Relaxed structures: Cu(001) on YOF(0001) (rhombohedral oxyfluoride structure)

The metal film is strained to fit the substrate, and the learned potential PET-MAD placed it. DFT then relaxed the substrate's upper half and the film's two nearest planes, with the rest of the film rigid.

The substrate's slab alone (24 F, 24 O and 24 Y atoms), relaxed in r2SCAN+rVV10:
72
Lattice="-3.786 6.5575 0 -7.572 -6.5575 0 0 0 29.9665" pbc="T T F"
F -5.68 -3.28 5.5
F -7.573 -0.001 5.5
F -3.787 -0.001 5.5
F -0.001 -0.001 5.5
F -5.68 3.277 5.5
F -1.894 3.277 5.5
Y -7.573 -2.187 6.562
Y -3.787 -2.187 6.562
Y -9.466 1.092 6.562
Y -5.679 1.092 6.562
Y -1.894 1.092 6.562
Y -3.787 4.371 6.562
O -7.573 -4.373 7.127
O -9.466 -1.094 7.127
O -5.68 -1.094 7.127
O -1.894 -1.094 7.127
O -7.573 2.185 7.127
O -3.787 2.185 7.127
O -7.572 -2.187 8.813
O -3.786 -2.187 8.813
O -9.465 1.092 8.813
O -5.679 1.092 8.813
O -1.893 1.092 8.813
O -3.786 4.371 8.813
Y -7.572 -4.372 9.375
Y -9.465 -1.094 9.375
Y -5.679 -1.094 9.375
Y -1.893 -1.094 9.375
Y -7.572 2.185 9.375
Y -3.786 2.185 9.375
F -5.679 -3.279 10.426
F -7.572 0 10.426
F -3.786 0 10.426
F 0 0 10.426
F -5.679 3.279 10.426
F -1.893 3.279 10.426
F -7.572 -4.372 11.783
F -9.465 -1.093 11.783
F -5.679 -1.093 11.783
F -1.893 -1.093 11.783
F -7.572 2.186 11.783
F -3.786 2.186 11.783
Y -5.679 -3.28 12.832
Y -7.572 -0.001 12.832
Y -3.786 -0.001 12.832
Y 0 -0.001 12.832
Y -5.679 3.278 12.832
Y -1.893 3.278 12.832
O -7.572 -2.186 13.394
O -3.787 -2.187 13.394
O -9.466 1.092 13.394
O -5.68 1.092 13.394
O -1.894 1.092 13.394
O -3.787 4.371 13.394
O -5.68 -3.28 15.077
O -7.573 -0.001 15.077
O -3.787 -0.001 15.077
O -0.001 -0.001 15.077
O -5.68 3.278 15.077
O -1.894 3.278 15.077
Y -7.573 -2.187 15.643
Y -3.787 -2.187 15.643
Y -9.466 1.092 15.643
Y -5.68 1.092 15.643
Y -1.894 1.092 15.643
Y -3.787 4.371 15.643
F -7.573 -4.373 16.704
F -9.466 -1.094 16.704
F -5.68 -1.094 16.704
F -1.894 -1.094 16.704
F -7.573 2.185 16.704
F -3.787 2.185 16.704

The strained film alone (48 Cu atoms), relaxed in r2SCAN+rVV10:
48
Lattice="-3.786 6.5575 0 -7.572 -6.5575 0 0 0 29.9665" pbc="T T F"
Cu -7.684 -3.958 18.911
Cu -5.476 -2.865 18.911
Cu -8.946 -1.773 18.911
Cu -3.267 -1.773 18.911
Cu -6.738 -0.68 18.911
Cu -1.059 -0.68 18.911
Cu -10.208 0.413 18.911
Cu -4.529 0.413 18.911
Cu -8 1.506 18.911
Cu -2.321 1.506 18.911
Cu -5.791 2.599 18.911
Cu -3.583 3.692 18.911
Cu -5.949 -4.505 20.683
Cu -7.211 -2.319 20.683
Cu -5.002 -1.226 20.683
Cu -8.473 -0.133 20.683
Cu -2.794 -0.133 20.683
Cu -6.264 0.96 20.683
Cu -0.585 0.96 20.683
Cu -4.056 2.053 20.683
Cu -7.526 3.146 20.683
Cu -1.847 3.146 20.683
Cu -5.318 4.239 20.683
Cu -3.109 5.332 20.683
Cu -7.684 -3.958 22.524
Cu -5.476 -2.865 22.524
Cu -8.946 -1.772 22.524
Cu -3.267 -1.772 22.524
Cu -6.738 -0.679 22.524
Cu -1.059 -0.679 22.524
Cu -10.208 0.414 22.524
Cu -4.529 0.414 22.524
Cu -8 1.507 22.524
Cu -2.321 1.507 22.524
Cu -5.791 2.6 22.524
Cu -3.583 3.693 22.524
Cu -5.949 -4.504 24.305
Cu -7.211 -2.318 24.305
Cu -5.003 -1.226 24.305
Cu -8.473 -0.133 24.305
Cu -2.794 -0.133 24.305
Cu -6.265 0.96 24.305
Cu -0.586 0.96 24.305
Cu -4.056 2.053 24.305
Cu -7.527 3.146 24.305
Cu -1.848 3.146 24.305
Cu -5.318 4.239 24.305
Cu -3.11 5.332 24.305
